Relaxed structures from a DFT study of the reaction Y* + Al(CH3)3(g) → [1 Al in Y's place]* + Y(CH3)3(g) at a top Y atom (originally bonded to 5 O) on bare bixbyite Y2O3(111)

They can include metastable forms and reference structures, such as a clean host or a free molecule. Learned potentials proposed many of the starting structures, and made any amorphous part.

A molecule (3 C, 9 H and 1 Y atoms), relaxed in r2SCAN+rVV10:
13
pbc="F F F"
Y 0.708 -0.544 -0.165
C -1.215 -1.777 0.314
H -1.163 -2.342 1.254
H -2.056 -1.08 0.424
H -1.509 -2.485 -0.471
C 1.125 0.853 1.657
H 1.365 0.331 2.592
H 1.918 1.592 1.489
H 0.21 1.428 1.857
C 0.238 0.814 -2.004
H 1.008 1.566 -2.217
H 0.052 0.272 -2.94
H -0.683 1.373 -1.79
